Relaxed structures: P63mc GaN(11-20) on R-3m CdCN2(11-20)

2 cells of GaN(11-20) on 2 of CdCN2(11-20), with [0001] along [1-10-1]; the film is strained by +4.5% and −0.4% in the plane and −1.1% along its normal. The learned potential PET-MAD placed the film on the substrate, for up to three pairs of terminations. DFT then relaxed up to 6 Å on each side of the interface, with the rest of the substrate held and the rest of the film rigid, and the same atoms of each slab alone.

The interface (22 C, 22 Cd, 48 Ga and 92 N atoms), relaxed in r2SCAN+rVV10:
184
Lattice="5.2726 0 0 0.5382 11.2854 0 0 0 50.4" pbc="T T F"
N 0.442 2.125 6.723
C 1.457 2.818 6.712
N 2.471 3.514 6.722
N 3.347 7.767 6.723
C 4.363 8.461 6.712
N 5.377 9.156 6.722
Cd 2.912 5.641 6.923
Cd 0.545 11.284 6.923
Cd 4.093 2.823 8.341
Cd 1.725 8.466 8.341
C 2.644 0.001 8.526
N 3.726 0.571 8.537
N 4.466 5.076 8.543
C 0.277 5.644 8.526
N 1.359 6.213 8.537
N 2.099 10.719 8.543
N 0.326 2.33 10.214
C 1.452 2.821 10.219
N 2.578 3.315 10.213
N 3.232 7.972 10.214
C 4.358 8.464 10.219
N 5.483 8.958 10.213
Cd 0.002 0.001 10.27
Cd 2.908 5.643 10.27
C 2.636 0 11.985
N 3.77 0.476 11.985
Cd 4.089 2.821 11.985
N 4.407 5.167 11.985
C 0.269 5.643 11.985
N 1.403 6.119 11.985
Cd 1.722 8.464 11.985
N 2.04 10.81 11.985
Cd 0 0 13.751
N 0.319 2.346 13.751
C 1.453 2.821 13.751
N 2.587 3.297 13.751
Cd 2.905 5.643 13.751
N 3.224 7.988 13.751
C 4.358 8.464 13.751
N 5.492 8.94 13.751
C 2.636 0 15.517
N 3.77 0.476 15.517
Cd 4.089 2.821 15.517
N 4.407 5.167 15.517
C 0.269 5.643 15.517
N 1.403 6.119 15.517
Cd 1.722 8.464 15.517
N 2.04 10.81 15.517
Cd 0 0 17.284
N 0.319 2.346 17.284
C 1.453 2.821 17.284
N 2.587 3.297 17.284
Cd 2.905 5.643 17.284
N 3.224 7.988 17.284
C 4.358 8.464 17.284
N 5.492 8.94 17.284
C 2.636 0 19.05
N 3.77 0.476 19.05
Cd 4.089 2.821 19.05
N 4.407 5.167 19.05
C 0.269 5.643 19.05
N 1.403 6.119 19.05
Cd 1.722 8.464 19.05
N 2.04 10.81 19.05
N 3.299 8.001 20.657
Cd 0.024 0.049 20.833
N 2.566 3.22 20.787
Cd 2.893 5.594 20.772
C 4.396 8.525 20.75
N 5.511 9.048 20.845
N 0.278 2.324 20.919
C 1.433 2.772 20.85
C 5.472 5.697 22.405
N 1.298 6.255 22.354
N 4.393 5.138 22.468
Cd 1.788 8.52 22.465
N 2.15 10.835 22.64
Cd 4.2 2.8 22.765
C 3.301 11.244 22.775
N 3.913 0.381 22.886
N 3.576 7.86 23.677
N 2.545 3.634 24.009
Cd 2.604 5.831 24.132
C 4.613 8.264 24.117
C 1.522 3.063 24.303
Cd 0.72 10.98 24.424
N 0.456 2.498 24.575
N 0.451 8.637 24.589
Ga 0.112 2.025 26.444
N 1.209 5.906 26.362
Ga 0.47 7.69 26.431
N 0.819 0.192 26.451
N 3.518 1.968 26.513
N 3.883 7.61 26.635
Ga 2.664 0.374 26.721
Ga 3.002 6.036 26.836
N 0.934 3.022 27.932
Ga 0.418 4.899 27.885
Ga 2.907 3.008 27.968
N 1.223 8.672 27.968
Ga 3.188 8.674 28.017
Ga 0.636 10.516 27.975
N 3.942 10.483 28.023
N 3.722 4.801 28.054
Ga 0.228 2.091 29.541
N 1.096 5.831 29.53
Ga 0.509 7.713 29.546
N 0.807 0.206 29.553
Ga 2.787 0.218 29.614
N 3.524 2.049 29.589
Ga 3.079 5.847 29.63
N 3.807 7.687 29.619
N 0.943 3.021 31.125
Ga 2.921 3.025 31.144
Ga 0.39 4.899 31.12
N 1.212 8.665 31.128
Ga 0.651 10.543 31.132
N 3.684 4.858 31.164
Ga 3.188 8.673 31.154
N 3.944 10.509 31.151
N 0.812 0.202 32.709
Ga 2.791 0.209 32.71
Ga 0.243 2.078 32.709
N 3.538 2.051 32.71
N 1.081 5.845 32.709
Ga 3.06 5.851 32.71
Ga 0.512 7.721 32.709
N 3.807 7.694 32.71
N 0.947 3.023 34.283
Ga 2.925 3.03 34.284
Ga 0.378 4.899 34.283
N 3.672 4.872 34.284
N 1.216 8.666 34.283
Ga 3.194 8.673 34.284
Ga 0.647 10.542 34.283
N 3.941 10.515 34.284
N 0.812 0.202 35.857
Ga 2.791 0.209 35.859
Ga 0.243 2.078 35.857
N 3.538 2.051 35.858
N 1.081 5.845 35.857
Ga 3.06 5.851 35.859
Ga 0.512 7.721 35.857
N 3.807 7.694 35.858
N 0.947 3.023 37.432
Ga 2.925 3.03 37.433
Ga 0.378 4.899 37.431
N 3.672 4.872 37.433
N 1.216 8.666 37.432
Ga 3.194 8.673 37.433
Ga 0.647 10.542 37.431
N 3.941 10.515 37.433
N 0.812 0.202 39.006
Ga 2.791 0.209 39.007
Ga 0.243 2.078 39.006
N 3.538 2.051 39.007
N 1.081 5.845 39.006
Ga 3.06 5.851 39.007
Ga 0.512 7.721 39.006
N 3.807 7.694 39.007
N 0.943 3.014 40.579
Ga 2.923 3.036 40.555
Ga 0.371 4.893 40.551
N 3.662 4.882 40.581
N 1.212 8.657 40.579
Ga 3.192 8.678 40.555
Ga 0.64 10.536 40.551
N 3.931 10.524 40.581
N 0.809 0.2 42.166
Ga 2.785 0.232 42.194
N 3.554 2.045 42.159
Ga 0.254 2.06 42.201
N 1.078 5.843 42.166
Ga 3.054 5.875 42.194
Ga 0.523 7.702 42.201
N 3.823 7.687 42.159
Ga 2.824 3.235 43.477
Ga 0.235 4.696 43.474
Ga 3.093 8.878 43.477
Ga 0.504 10.338 43.474
N 1.01 3.028 43.69
N 3.691 4.866 43.693
N 1.279 8.671 43.69
N 3.96 10.509 43.693

The strained slab of P63mc GaN(11-20) alone (48 Ga and 48 N atoms), relaxed in r2SCAN+rVV10:
96
Lattice="5.2726 0 0 0.5382 11.2854 0 0 0 30.24" pbc="T T F"
N 0.882 0.221 6.505
N 3.564 2.049 6.506
N 1.151 5.864 6.505
N 3.834 7.692 6.506
Ga 2.697 0.418 6.712
Ga 0.11 1.89 6.711
Ga 2.966 6.061 6.713
Ga 0.379 7.533 6.71
N 0.956 3.033 8.028
Ga 2.931 3.06 7.998
Ga 0.399 4.892 7.989
N 3.699 4.872 8.036
N 1.225 8.676 8.028
Ga 3.2 8.703 7.998
Ga 0.668 10.535 7.989
N 3.968 10.515 8.036
N 0.819 0.203 9.617
Ga 2.8 0.223 9.636
Ga 0.246 2.083 9.636
N 3.539 2.07 9.618
N 1.088 5.846 9.617
Ga 3.069 5.865 9.636
Ga 0.516 7.725 9.636
N 3.808 7.712 9.618
N 0.955 3.035 11.188
Ga 2.933 3.04 11.185
Ga 0.389 4.911 11.182
N 3.683 4.879 11.19
N 1.224 8.678 11.188
Ga 3.202 8.682 11.185
N 3.952 10.521 11.19
Ga 0.658 10.553 11.182
N 0.82 0.212 12.755
Ga 2.799 0.219 12.757
Ga 0.251 2.088 12.755
N 3.546 2.061 12.756
N 1.089 5.855 12.755
Ga 3.068 5.861 12.757
Ga 0.52 7.731 12.755
N 3.815 7.704 12.756
N 0.954 3.033 14.33
Ga 2.933 3.04 14.331
Ga 0.386 4.909 14.329
N 3.68 4.882 14.331
N 1.223 8.676 14.33
Ga 3.202 8.683 14.331
N 3.949 10.525 14.331
Ga 0.655 10.552 14.329
N 0.82 0.212 15.904
Ga 2.799 0.219 15.905
Ga 0.251 2.088 15.904
N 3.546 2.061 15.905
N 1.089 5.855 15.904
Ga 3.068 5.861 15.905
Ga 0.52 7.731 15.904
N 3.815 7.704 15.905
N 0.954 3.033 17.478
Ga 2.933 3.04 17.479
Ga 0.386 4.909 17.478
N 3.68 4.882 17.479
N 1.223 8.676 17.478
Ga 3.202 8.683 17.479
N 3.949 10.525 17.479
Ga 0.655 10.552 17.478
N 0.82 0.212 19.052
Ga 2.799 0.219 19.053
Ga 0.251 2.088 19.052
N 3.546 2.061 19.053
N 1.089 5.855 19.052
Ga 3.068 5.861 19.053
Ga 0.52 7.731 19.052
N 3.815 7.704 19.053
N 0.951 3.024 20.625
Ga 2.931 3.046 20.601
Ga 0.378 4.903 20.597
N 3.67 4.892 20.628
N 1.22 8.667 20.625
Ga 3.2 8.688 20.601
Ga 0.647 10.546 20.597
N 3.939 10.534 20.628
N 0.817 0.21 22.212
Ga 2.793 0.242 22.241
Ga 0.261 2.07 22.247
N 3.561 2.055 22.206
N 1.086 5.852 22.212
Ga 3.062 5.885 22.241
Ga 0.53 7.712 22.247
N 3.831 7.697 22.206
Ga 2.832 3.245 23.524
Ga 0.243 4.706 23.521
Ga 3.101 8.887 23.524
Ga 0.512 10.348 23.521
N 1.018 3.038 23.736
N 3.699 4.876 23.739
N 1.287 8.681 23.736
N 3.968 10.519 23.739
